Relaxed crystal structures

BaTa3GaN (P4/nmm), relaxed in r2SCAN:
{"group": "P4/nmm", "origin": 2, "cell": {"a": 4.27, "c": 14.744}, "sites": [["Ba", "2c", 0.25, 0.25, 0.368], ["Ta", "2c", 0.25, 0.25, 0.9992], ["Ta", "4f", 0.75, 0.25, 0.1475], ["Ga", "2c", 0.25, 0.25, 0.7354], ["N", "2a", 0.75, 0.25, 0]]}

BaTa3GaN (P21), relaxed in r2SCAN:
{"group": "P2_1", "cell": {"a": 5.323, "b": 4.858, "c": 61.224, "beta": 88.35}, "sites": [["Ta", "2a", 0.0797, 0.2509, 0.0127], ["Ta", "2a", 0.4113, 0.738, 0.0128], ["Ta", "2a", 0.5715, 0.2466, 0.0376], ["Ta", "2a", 0.9018, 0.7442, 0.0381], ["Ta", "2a", 0.0625, 0.2521, 0.0626], ["Ta", "2a", 0.3944, 0.7362, 0.0631], ["Ta", "2a", 0.5623, 0.2367, 0.0862], ["Ta", "2a", 0.8798, 0.75, 0.0897], ["Ta", "2a", 0.0812, 0.261, 0.1111], ["Ta", "2a", 0.3884, 0.7567, 0.1128], ["Ta", "2a", 0.5966, 0.2383, 0.1334], ["Ta", "2a", 0.905, 0.7194, 0.1389], ["Ta", "2a", 0.0973, 0.2187, 0.1588], ["Ta", "2a", 0.4065, 0.7469, 0.164], ["Ta", "2a", 0.6208, 0.2799, 0.1823], ["Ta", "2a", 0.9167, 0.7574, 0.1886], ["Ta", "2a", 0.1751, 0.2547, 0.2039], ["Ta", "2a", 0.4475, 0.7518, 0.2125], ["N", "2a", 0.7457, -0.0063, 0.0128], ["N", "2a", 0.2374, -0.007, 0.0377], ["N", "2a", 0.7333, 0.5022, 0.063], ["N", "2a", 0.2232, -0.0095, 0.0869], ["N", "2a", 0.2585, 0.496, 0.137], ["N", "2a", 0.7492, -0.0156, 0.1609], ["Ga", "2a", 0.7043, 0.2485, 0.2253], ["Ga", "2a", 0.9667, 0.7545, 0.2335], ["Ba", "2a", 0.2286, 0.2567, 0.2617], ["Ba", "2a", 0.7405, 0.7559, 0.2948], ["Ba", "2a", 0.2286, 0.2549, 0.3351], ["Ga", "2a", 0.7706, 0.7543, 0.3515], ["Ga", "2a", 0.7114, 0.2542, 0.3707], ["Ba", "2a", 0.2522, 0.7544, 0.3884], ["Ba", "2a", 0.7301, 0.2546, 0.427], ["Ga", "2a", 0.2878, 0.7546, 0.4448], ["Ga", "2a", 0.2065, 0.2545, 0.4629], ["Ba", "2a", 0.7645, 0.7545, 0.4809]]}

BaTa3GaN (Cmcm), relaxed in r2SCAN:
{"group": "Cmcm", "cell": {"a": 8.953, "b": 50.887, "c": 4.488}, "sites": [["Ba", "4c", 0, 0.2091, 0.25], ["Ba", "4c", 0, 0.7132, 0.25], ["Ba", "8g", 0.2456, 0.3498, 0.25], ["Ta", "4c", 0, 0.0541, 0.25], ["Ta", "4c", 0, 0.4087, 0.25], ["Ta", "4c", 0, 0.4772, 0.25], ["Ta", "4c", 0, 0.5595, 0.25], ["Ta", "4c", 0, 0.9052, 0.25], ["Ta", "4c", 0, 0.9856, 0.25], ["Ta", "8g", 0.2388, 0.9466, 0.25], ["Ta", "8g", 0.2403, 0.5186, 0.25], ["Ta", "8g", 0.2432, 0.0919, 0.25], ["Ga", "4c", 0, 0.1268, 0.25], ["Ga", "4c", 0, 0.6217, 0.25], ["Ga", "8g", 0.2372, 0.7644, 0.25], ["N", "4c", 0, 0.5181, 0.25], ["N", "4c", 0, 0.9448, 0.25], ["N", "8g", 0.2467, 0.9034, 0.25]]}
